Relaxed surfaces of PtHg (P4/mmm)

Miller indices refer to the conventional cell with roughly a = 3.0 Å, c = 3.9 Å. A slab's termination, or an adsorbate's site, needn't be the most stable one. Unless it was free, the lattice is the bulk crystal's, which may come from another functional.

A (201) slab (22 Hg and 22 Pt atoms), relaxed in r2SCAN:
44
Lattice="3.0016 0 0 0 16.7358 0 0 0 29.63" pbc="T T F"
Hg 1.501 13.537 7.366
Pt 0 15.839 7.49
Hg 1.501 5.641 7.752
Hg 1.501 1.268 8.229
Hg 1.501 9.324 8.749
Pt 0 11.624 8.727
Pt 0 3.462 8.866
Pt 0 7.203 9.763
Pt 0 15.519 10.072
Hg 1.501 13.218 10.55
Hg 1.501 4.96 10.722
Pt 0 10.886 11.404
Pt 0 2.611 11.474
Hg 1.501 8.549 11.846
Hg 1.501 0.299 11.869
Pt 0 14.634 12.707
Pt 0 6.258 12.756
Hg 1.501 12.275 13.401
Hg 1.501 3.895 13.525
Pt 0 9.819 14.034
Pt 0 1.464 14.121
Hg 1.501 7.499 14.815
Hg 1.501 15.867 14.815
Pt 0 13.534 15.509
Pt 0 5.179 15.596
Hg 1.501 11.103 16.105
Hg 1.501 2.723 16.229
Pt 0 0.364 16.923
Pt 0 8.74 16.874
Hg 1.501 6.449 17.784
Hg 1.501 14.699 17.761
Pt 0 4.112 18.226
Pt 0 12.387 18.156
Hg 1.501 10.038 18.908
Hg 1.501 1.781 19.08
Pt 0 16.215 19.558
Pt 0 7.795 19.867
Pt 0 11.536 20.764
Pt 0 3.374 20.903
Hg 1.501 5.674 20.881
Hg 1.501 13.73 21.401
Hg 1.501 9.357 21.878
Pt 0 15.895 22.14
Hg 1.501 1.462 22.264
